Relaxed structures from a DFT study of the Sc vacancy at the coherent twin boundary on (111) in Al3Sc (Pm-3m); a mirror twin

They can include metastable forms, forms that only their symmetry keeps from distorting, and reference structures, such as a clean host or a free molecule. Many lattices were held, and may come from another functional. Learned potentials proposed many of the starting structures, and made any amorphous part.

A periodic cell with the fault and a point defect at one site (126 Al and 41 Sc atoms), relaxed in r2SCAN:
167
Lattice="8.668 -5.0045 0 0 10.0089 0 0 0 32.944" pbc="T T T"
Sc 5.779 -3.336 1.237
Al 1.446 -0.835 1.246
Al 4.333 -0.835 1.246
Al 7.221 -0.833 1.243
Al 0 1.67 1.246
Al 5.779 1.67 1.246
Al 1.444 4.17 1.246
Al 4.335 4.17 1.246
Al 7.225 4.172 1.243
Sc 0 6.673 1.237
Al 2.889 6.67 1.243
Sc 2.889 1.668 1.261
Al 4.337 -2.505 3.604
Al 7.22 -2.504 3.604
Sc 0.002 0.001 3.614
Al 2.889 -0.003 3.623
Sc 5.777 0.001 3.614
Al 1.442 2.504 3.623
Al 4.336 2.504 3.623
Al 7.227 2.501 3.604
Al 0 5.009 3.604
Sc 2.889 5.002 3.614
Al 5.779 5.009 3.604
Al 1.441 7.504 3.604
Al 7.238 -4.156 5.962
Al 5.759 -1.663 5.962
Sc 8.641 -1.653 5.962
Al 7.209 0.848 5.962
Al 1.485 0.857 6.03
Al 4.294 0.857 6.03
Al 2.889 3.29 6.03
Sc 5.805 3.352 5.962
Al 1.439 5.819 5.962
Al 4.339 5.819 5.962
Al 0.02 8.346 5.962
Sc 2.889 8.31 5.962
Sc 5.779 -3.336 8.291
Al 7.112 -0.77 8.291
Al 1.437 -0.745 8.291
Al 4.342 -0.745 8.291
Al 0.073 1.616 8.291
Al 5.705 1.616 8.291
Al 1.526 4.133 8.291
Al 4.252 4.133 8.291
Al 7.335 4.235 8.291
Al 2.889 6.544 8.291
Sc 0 6.673 8.291
Al 7.238 -4.156 10.62
Al 5.759 -1.663 10.62
Sc 8.641 -1.653 10.62
Al 7.209 0.848 10.62
Al 1.485 0.857 10.551
Al 4.294 0.857 10.551
Al 2.889 3.29 10.551
Sc 5.805 3.352 10.62
Al 1.439 5.819 10.62
Al 4.339 5.819 10.62
Al 0.02 8.346 10.62
Sc 2.889 8.31 10.62
Al 4.337 -2.505 12.978
Al 7.22 -2.504 12.978
Sc 0.002 0.001 12.968
Al 2.889 -0.003 12.958
Sc 5.777 0.001 12.968
Al 1.442 2.504 12.958
Al 4.336 2.504 12.958
Al 7.227 2.501 12.978
Al 0 5.009 12.978
Sc 2.889 5.002 12.968
Al 5.779 5.009 12.978
Al 1.441 7.504 12.978
Sc 5.779 -3.336 15.345
Al 1.446 -0.835 15.335
Al 4.333 -0.835 15.335
Al 7.221 -0.833 15.339
Al 0 1.67 15.335
Sc 2.889 1.668 15.321
Al 5.779 1.67 15.335
Al 1.444 4.17 15.335
Al 4.335 4.17 15.335
Al 7.225 4.172 15.339
Sc 0 6.673 15.345
Al 2.889 6.67 15.339
Al 7.225 -4.171 17.7
Al 5.778 -1.666 17.7
Sc 8.667 -1.667 17.699
Al 1.445 0.834 17.695
Al 4.334 0.834 17.695
Al 7.222 0.834 17.7
Al 2.889 3.336 17.695
Sc 5.78 3.337 17.699
Al 1.446 5.837 17.7
Al 4.333 5.837 17.7
Al 0.001 8.342 17.7
Sc 2.889 8.339 17.699
Al 4.333 -2.501 20.062
Al 7.225 -2.502 20.062
Sc 0.001 0.001 20.069
Al 2.889 -0.002 20.061
Sc 5.778 0.001 20.069
Al 1.443 2.503 20.061
Al 4.335 2.503 20.061
Al 7.222 2.503 20.062
Al 0 5.003 20.062
Sc 2.889 5.003 20.069
Al 5.778 5.003 20.062
Al 1.446 7.508 20.062
Sc 5.779 -3.336 22.434
Al 1.447 -0.835 22.416
Al 4.332 -0.835 22.416
Al 7.224 -0.835 22.416
Al 0 1.67 22.416
Sc 2.889 1.668 22.43
Al 5.778 1.67 22.416
Al 1.443 4.169 22.416
Al 4.336 4.169 22.416
Al 7.222 4.17 22.416
Sc 0 6.673 22.434
Al 2.889 6.674 22.416
Al 7.299 -4.213 24.763
Sc 8.667 -1.667 24.763
Al 5.778 -1.582 24.763
Al 1.373 0.793 24.763
Al 4.406 0.793 24.763
Al 7.148 0.791 24.763
Sc 5.78 3.337 24.763
Al 2.889 3.419 24.763
Al 1.519 5.795 24.763
Al 4.259 5.795 24.763
Sc 2.889 8.339 24.763
Al 0.001 8.427 24.763
Sc 5.779 -3.336 27.092
Al 1.447 -0.835 27.11
Al 4.332 -0.835 27.11
Al 7.224 -0.835 27.11
Al 0 1.67 27.11
Sc 2.889 1.668 27.096
Al 5.778 1.67 27.11
Al 1.443 4.169 27.11
Al 4.336 4.169 27.11
Al 7.222 4.17 27.11
Sc 0 6.673 27.092
Al 2.889 6.674 27.11
Al 4.333 -2.501 29.464
Al 7.225 -2.502 29.464
Sc 0.001 0.001 29.457
Al 2.889 -0.002 29.465
Sc 5.778 0.001 29.457
Al 1.443 2.503 29.465
Al 4.335 2.503 29.465
Al 7.222 2.503 29.464
Al 0 5.003 29.464
Sc 2.889 5.003 29.457
Al 5.778 5.003 29.464
Al 1.446 7.508 29.464
Al 7.225 -4.171 31.826
Al 5.778 -1.666 31.826
Sc 8.667 -1.667 31.827
Al 1.445 0.834 31.83
Al 4.334 0.834 31.83
Al 7.222 0.834 31.826
Al 2.889 3.336 31.83
Sc 5.78 3.337 31.827
Al 1.446 5.837 31.826
Al 4.333 5.837 31.826
Al 0.001 8.342 31.826
Sc 2.889 8.339 31.827

A periodic cell with the fault and a point defect at one site (126 Al and 41 Sc atoms), relaxed in r2SCAN:
167
Lattice="8.668 -5.0045 0 0 10.0089 0 0 0 32.944" pbc="T T T"
Sc 5.779 -3.334 1.235
Al 8.666 -3.336 1.241
Al 4.333 -0.833 1.241
Al 7.225 -0.833 1.241
Sc 2.887 1.667 1.235
Al 1.445 4.169 1.241
Sc 0.002 6.671 1.235
Al 2.891 6.673 1.241
Al 1.444 9.173 1.241
Al 5.779 1.666 1.256
Al 4.332 4.172 1.256
Al 7.226 4.172 1.256
Al 7.225 -2.514 3.603
Sc 0.014 0.008 3.604
Al 2.9 0.005 3.603
Sc 5.779 -0.016 3.604
Al 8.657 0.005 3.603
Al 1.454 2.509 3.603
Al 4.367 2.521 3.65
Al 7.19 2.521 3.65
Sc 2.875 5.013 3.604
Al 5.779 4.966 3.65
Al 1.435 7.514 3.603
Al 4.333 7.495 3.603
Al 4.368 0.901 5.946
Al 7.189 0.901 5.946
Al 2.964 3.333 5.946
Al 8.593 3.333 5.946
Al 4.375 5.776 5.946
Al 7.183 5.776 5.946
Sc 2.889 -1.668 5.971
Al 5.779 -1.662 5.951
Al 1.44 0.831 5.951
Sc 0 3.336 5.971
Al 1.45 5.836 5.951
Al 5.779 1.664 8.231
Al 4.33 4.172 8.231
Al 7.227 4.172 8.231
Al 8.644 -3.431 8.28
Sc 5.779 -3.307 8.297
Al 4.404 -0.766 8.28
Al 7.153 -0.766 8.28
Sc 2.864 1.653 8.297
Al 1.539 4.197 8.28
Al 2.913 6.578 8.28
Sc 0.025 6.658 8.297
Al 1.35 9.202 8.28
Sc 2.889 -1.668 10.601
Al 5.779 -1.66 10.634
Al 1.438 0.83 10.634
Al 4.339 0.836 10.623
Al 7.219 0.836 10.623
Sc 0 3.336 10.601
Al 2.893 3.339 10.623
Sc 5.779 3.336 10.599
Al 8.664 3.339 10.623
Al 1.451 5.835 10.634
Al 4.333 5.834 10.623
Al 7.224 5.834 10.623
Al 4.336 -2.504 12.977
Al 7.222 -2.504 12.977
Al 2.89 0.002 12.977
Sc 5.779 0.002 12.976
Al 1.447 2.501 12.977
Al 4.333 2.501 12.982
Al 7.225 2.501 12.982
Al 0 5.007 12.977
Sc 2.891 5.003 12.976
Al 5.779 5.006 12.982
Sc 8.666 5.003 12.976
Al 1.443 7.506 12.977
Sc 5.779 -3.336 15.346
Al 1.443 -0.833 15.342
Al 4.335 -0.833 15.342
Al 7.222 -0.833 15.342
Al 0 1.667 15.342
Sc 2.889 1.668 15.346
Al 5.779 1.668 15.342
Al 1.446 4.171 15.342
Al 4.334 4.17 15.342
Al 7.223 4.17 15.342
Sc 0 6.673 15.346
Al 2.889 6.671 15.342
Al 7.224 -4.171 17.705
Sc 2.889 -1.668 17.701
Al 5.779 -1.668 17.705
Al 1.444 0.834 17.705
Al 4.335 0.834 17.705
Al 7.222 0.834 17.705
Sc 0 3.336 17.701
Al 2.89 3.337 17.705
Sc 5.779 3.336 17.702
Al 1.445 5.838 17.705
Al 4.333 5.838 17.705
Al 0 8.342 17.705
Al 4.333 -2.502 20.066
Al 7.224 -2.502 20.066
Sc 0.001 0 20.074
Al 2.889 -0.001 20.066
Sc 5.779 -0.001 20.074
Al 1.444 2.503 20.066
Al 4.336 2.503 20.067
Al 7.222 2.503 20.067
Al 0 5.003 20.066
Sc 2.889 5.005 20.074
Al 5.779 5.003 20.067
Al 1.446 7.507 20.066
Sc 5.779 -3.336 22.436
Al 1.446 -0.835 22.419
Al 4.332 -0.835 22.419
Al 7.225 -0.835 22.419
Al 0 1.67 22.419
Sc 2.889 1.668 22.436
Al 5.779 1.67 22.419
Al 1.443 4.169 22.419
Al 4.336 4.169 22.419
Al 7.222 4.169 22.419
Sc 0 6.673 22.436
Al 2.89 6.674 22.419
Al 7.297 -4.213 24.765
Sc 2.889 -1.668 24.764
Al 5.779 -1.583 24.765
Al 1.371 0.791 24.765
Al 4.408 0.792 24.765
Al 7.149 0.792 24.765
Sc 0 3.336 24.764
Sc 5.779 3.336 24.765
Al 2.89 3.422 24.765
Al 1.519 5.796 24.765
Al 4.26 5.795 24.765
Al 0 8.426 24.765
Sc 5.779 -3.337 27.093
Al 1.446 -0.835 27.11
Al 4.332 -0.835 27.11
Al 7.225 -0.835 27.11
Al 0 1.67 27.11
Sc 2.89 1.669 27.093
Al 5.779 1.67 27.11
Al 1.443 4.169 27.11
Al 4.336 4.169 27.11
Al 7.222 4.169 27.11
Sc -0.001 6.673 27.093
Al 2.89 6.675 27.11
Al 4.333 -2.502 29.462
Al 7.224 -2.502 29.462
Sc 0 0 29.455
Al 2.89 -0.001 29.462
Sc 5.779 0 29.455
Al 1.444 2.503 29.462
Al 4.335 2.503 29.466
Al 7.222 2.503 29.466
Al 0 5.003 29.462
Sc 2.889 5.005 29.455
Al 5.779 5.003 29.466
Al 1.445 7.507 29.462
Al 7.225 -4.171 31.825
Sc 2.889 -1.668 31.823
Al 5.779 -1.668 31.822
Al 1.444 0.834 31.822
Al 4.335 0.833 31.825
Al 7.222 0.833 31.825
Sc 0 3.336 31.823
Al 2.889 3.338 31.825
Sc 5.779 3.336 31.842
Al 1.445 5.838 31.822
Al 4.333 5.838 31.825
Al 0 8.342 31.825

A periodic cell with the fault and a point defect at one site (126 Al and 41 Sc atoms), relaxed in r2SCAN:
167
Lattice="8.668 -5.0045 0 0 10.0089 0 0 0 32.944" pbc="T T T"
Sc 5.762 -3.327 1.231
Al 4.326 -0.825 1.241
Al 7.219 -0.845 1.241
Sc 2.906 1.678 1.231
Al 5.79 1.67 1.241
Al 1.449 4.159 1.241
Al 4.342 4.18 1.241
Sc 0 6.653 1.231
Al 2.878 6.675 1.241
Al 1.407 -0.812 1.3
Al 0 1.624 1.3
Al 7.261 4.192 1.3
Al 7.258 -2.561 3.592
Al 4.335 -2.503 3.591
Al 2.821 -0.001 3.592
Sc 5.779 0 3.6
Al 1.41 2.443 3.592
Al 4.333 2.502 3.591
Al 7.257 2.562 3.592
Al 0 5.006 3.591
Sc 2.889 5.004 3.6
Al 5.847 5.004 3.592
Al 1.411 7.566 3.592
Al 7.267 -4.196 5.878
Al 5.792 -1.674 5.936
Al 1.401 0.809 5.878
Al 4.323 0.825 5.936
Al 7.221 0.848 5.936
Al 2.876 3.331 5.936
Al 4.345 5.83 5.936
Al 1.447 5.853 5.936
Al 0 8.392 5.878
Sc 2.904 -1.677 5.961
Sc 5.764 3.328 5.961
Sc 0 3.353 5.961
Sc 5.78 -3.337 8.283
Al 1.367 -0.789 8.275
Al 4.406 -0.791 8.283
Al 7.15 -0.794 8.283
Al 0 1.578 8.275
Al 5.78 1.584 8.283
Sc 2.888 1.667 8.283
Al 1.518 4.211 8.283
Al 4.262 4.214 8.283
Al 7.301 4.215 8.275
Al 2.888 6.589 8.283
Sc 0 6.674 8.283
Al 7.221 -4.169 10.63
Sc 2.888 -1.668 10.616
Al 5.779 -1.67 10.629
Al 1.447 0.835 10.63
Al 4.332 0.835 10.629
Al 7.225 0.835 10.629
Sc 0 3.335 10.616
Al 2.889 3.334 10.629
Sc 5.78 3.337 10.616
Al 1.443 5.84 10.629
Al 4.336 5.839 10.629
Al 0 8.338 10.63
Al 4.334 -2.502 12.985
Al 7.222 -2.503 12.984
Sc 0 0 12.981
Al 2.89 0.001 12.984
Sc 5.779 0 12.975
Al 1.446 2.502 12.984
Al 4.334 2.502 12.985
Al 7.224 2.501 12.984
Al 0 5.005 12.985
Sc 2.889 5.004 12.975
Al 5.778 5.006 12.984
Al 1.444 7.506 12.984
Sc 5.779 -3.336 15.347
Al 1.443 -0.833 15.345
Al 4.336 -0.833 15.345
Al 7.222 -0.833 15.345
Al 0 1.667 15.345
Sc 2.889 1.668 15.347
Al 5.778 1.666 15.345
Al 1.446 4.171 15.345
Al 4.332 4.171 15.345
Al 7.225 4.171 15.345
Sc 0 6.672 15.347
Al 2.89 6.671 15.345
Al 7.224 -4.171 17.708
Sc 2.89 -1.668 17.705
Al 5.779 -1.667 17.707
Al 1.444 0.834 17.708
Al 4.335 0.833 17.707
Al 7.222 0.834 17.707
Sc 0 3.337 17.705
Al 2.889 3.338 17.707
Sc 5.778 3.336 17.705
Al 1.446 5.838 17.707
Al 4.333 5.838 17.707
Al 0 8.341 17.708
Al 4.333 -2.502 20.068
Al 7.225 -2.502 20.068
Sc 0 0 20.076
Al 2.889 -0.002 20.068
Sc 5.779 0 20.076
Al 1.443 2.503 20.068
Al 4.335 2.503 20.068
Al 7.222 2.503 20.068
Al 0 5.003 20.068
Sc 2.889 5.004 20.076
Al 5.779 5.003 20.068
Al 1.446 7.508 20.068
Sc 5.779 -3.336 22.439
Al 1.447 -0.835 22.42
Al 4.333 -0.835 22.421
Al 7.225 -0.835 22.421
Al 0 1.671 22.42
Sc 2.889 1.668 22.439
Al 5.779 1.67 22.421
Al 1.443 4.17 22.421
Al 4.335 4.17 22.421
Al 7.221 4.169 22.42
Sc 0 6.673 22.439
Al 2.889 6.674 22.421
Al 7.298 -4.213 24.767
Sc 2.889 -1.668 24.767
Al 5.779 -1.582 24.767
Al 1.37 0.791 24.767
Al 4.408 0.791 24.767
Al 7.149 0.791 24.767
Sc 0 3.335 24.767
Sc 5.779 3.337 24.767
Al 2.889 3.422 24.767
Al 1.519 5.796 24.767
Al 4.26 5.796 24.767
Al 0 8.426 24.767
Sc 5.778 -3.336 27.093
Al 1.445 -0.834 27.115
Al 4.333 -0.834 27.111
Al 7.224 -0.835 27.111
Al 0 1.669 27.115
Sc 2.89 1.668 27.093
Al 5.779 1.67 27.111
Al 1.444 4.169 27.111
Al 4.335 4.17 27.111
Al 7.223 4.17 27.115
Sc 0 6.672 27.093
Al 2.889 6.674 27.111
Al 4.332 -2.501 29.462
Al 7.223 -2.501 29.465
Sc 0 0 29.472
Al 2.89 0 29.465
Sc 5.779 0 29.454
Al 1.445 2.503 29.465
Al 4.336 2.503 29.462
Al 7.223 2.502 29.465
Al 0 5.002 29.462
Sc 2.889 5.004 29.454
Al 5.778 5.004 29.465
Al 1.445 7.506 29.465
Al 7.22 -4.169 31.838
Sc 2.889 -1.668 31.825
Al 5.779 -1.666 31.824
Al 1.448 0.836 31.838
Al 4.336 0.832 31.824
Al 7.221 0.833 31.824
Sc 0 3.336 31.825
Al 2.889 3.339 31.824
Sc 5.779 3.337 31.825
Al 1.447 5.838 31.824
Al 4.332 5.837 31.824
Al 0 8.337 31.838

A periodic cell with the fault and a point defect at one site (126 Al and 41 Sc atoms), relaxed in r2SCAN:
167
Lattice="8.668 -5.0045 0 0 10.0089 0 0 0 32.944" pbc="T T T"
Sc 5.779 -3.336 1.234
Al 1.48 -0.773 1.238
Al 4.299 -0.773 1.238
Al 7.221 -0.833 1.237
Al 0.071 1.668 1.238
Al 5.708 1.668 1.238
Al 1.48 4.109 1.238
Al 4.299 4.109 1.238
Al 7.226 4.172 1.237
Sc 0 6.673 1.234
Al 2.889 6.67 1.237
Al 2.889 0.041 3.53
Al 1.48 2.482 3.53
Al 4.298 2.482 3.53
Al 4.341 -2.492 3.589
Al 7.229 -2.514 3.589
Sc 5.797 -0.011 3.603
Al 7.218 2.491 3.589
Al 0.013 5.005 3.589
Sc 2.889 5.026 3.603
Al 5.766 5.005 3.589
Sc 8.65 4.994 3.603
Al 1.437 7.517 3.589
Al 7.221 -4.168 5.94
Al 5.778 -1.672 5.94
Al 1.442 0.833 5.924
Al 4.337 0.833 5.924
Al 7.226 0.837 5.94
Al 2.889 3.339 5.924
Al 1.441 5.84 5.94
Al 4.338 5.84 5.94
Al 0.001 8.337 5.94
Sc 8.667 -1.668 5.959
Sc 5.78 3.337 5.959
Sc 2.889 8.339 5.959
Sc 5.779 -3.336 8.285
Al 1.37 -0.791 8.282
Al 4.409 -0.791 8.282
Al 7.15 -0.792 8.284
Al 0 1.582 8.282
Al 5.779 1.582 8.282
Sc 2.889 1.668 8.264
Al 1.519 4.214 8.282
Al 4.26 4.214 8.282
Al 7.297 4.213 8.284
Al 2.889 6.588 8.284
Sc 0 6.673 8.285
Al 7.224 -4.17 10.626
Sc 2.889 -1.669 10.611
Al 5.778 -1.668 10.626
Al 1.446 0.835 10.623
Al 4.333 0.835 10.623
Al 7.223 0.834 10.626
Sc -0.001 3.337 10.611
Al 2.889 3.335 10.623
Sc 5.779 3.337 10.611
Al 1.445 5.838 10.626
Al 4.334 5.838 10.626
Al 0 8.341 10.626
Al 4.335 -2.503 12.981
Al 7.222 -2.503 12.981
Sc 0.001 0 12.972
Al 2.889 0.001 12.979
Sc 5.778 0 12.972
Al 1.446 2.502 12.979
Al 4.333 2.502 12.979
Al 7.224 2.501 12.981
Al 0 5.006 12.981
Sc 2.889 5.004 12.972
Al 5.779 5.006 12.981
Al 1.443 7.506 12.981
Sc 5.779 -3.336 15.347
Al 1.444 -0.834 15.343
Al 4.335 -0.834 15.343
Al 7.222 -0.833 15.343
Al 0 1.667 15.343
Sc 2.889 1.668 15.343
Al 5.779 1.667 15.343
Al 1.445 4.171 15.343
Al 4.333 4.171 15.343
Al 7.225 4.171 15.343
Sc 0 6.673 15.347
Al 2.889 6.671 15.343
Al 7.225 -4.171 17.706
Sc 2.889 -1.669 17.703
Al 5.778 -1.667 17.706
Al 1.444 0.834 17.706
Al 4.335 0.834 17.706
Al 7.222 0.833 17.706
Sc -0.001 3.337 17.703
Al 2.889 3.337 17.706
Sc 5.779 3.337 17.703
Al 1.446 5.837 17.706
Al 4.333 5.837 17.706
Al 0 8.342 17.706
Al 4.332 -2.501 20.07
Al 7.225 -2.501 20.07
Sc 0 0 20.076
Al 2.889 -0.002 20.068
Sc 5.778 0 20.076
Al 1.443 2.503 20.068
Al 4.336 2.503 20.068
Al 7.222 2.503 20.07
Al 0 5.003 20.07
Sc 2.889 5.004 20.076
Al 5.778 5.003 20.07
Al 1.446 7.508 20.07
Sc 5.779 -3.336 22.444
Al 1.446 -0.835 22.422
Al 4.332 -0.835 22.422
Al 7.224 -0.834 22.422
Al 0 1.67 22.422
Sc 2.889 1.668 22.438
Al 5.778 1.67 22.422
Al 1.443 4.169 22.422
Al 4.335 4.169 22.422
Al 7.223 4.17 22.422
Sc 0 6.673 22.444
Al 2.889 6.673 22.422
Al 7.301 -4.213 24.769
Sc 8.666 -1.667 24.767
Al 5.777 -1.58 24.769
Al 1.376 0.794 24.773
Al 4.403 0.794 24.773
Al 7.146 0.792 24.769
Sc 5.781 3.338 24.767
Al 2.889 3.416 24.773
Al 1.52 5.793 24.769
Al 4.258 5.793 24.769
Sc 2.889 8.338 24.767
Al 0.002 8.429 24.769
Sc 5.779 -3.336 27.093
Al 1.448 -0.835 27.116
Al 4.331 -0.835 27.116
Al 7.223 -0.834 27.113
Al 0.001 1.672 27.116
Sc 2.889 1.668 27.125
Al 5.778 1.672 27.116
Al 1.442 4.168 27.116
Al 4.336 4.168 27.116
Al 7.223 4.17 27.113
Sc 0 6.673 27.093
Al 2.889 6.673 27.113
Al 4.334 -2.501 29.467
Al 7.224 -2.503 29.467
Sc 0 0 29.46
Al 2.889 -0.007 29.485
Sc 5.779 0 29.46
Al 1.439 2.506 29.485
Al 4.34 2.506 29.485
Al 7.223 2.501 29.467
Al 0.001 5.004 29.467
Sc 2.889 5.004 29.46
Al 5.778 5.004 29.467
Al 1.444 7.508 29.467
Al 7.233 -4.161 31.828
Al 5.765 -1.665 31.828
Sc 8.649 -1.657 31.825
Al 7.214 0.844 31.828
Sc 5.798 3.347 31.825
Al 1.441 5.825 31.828
Al 4.338 5.825 31.828
Al 0.013 8.344 31.828
Sc 2.889 8.319 31.825
Al 1.481 0.855 31.89
Al 4.298 0.855 31.89
Al 2.889 3.295 31.89
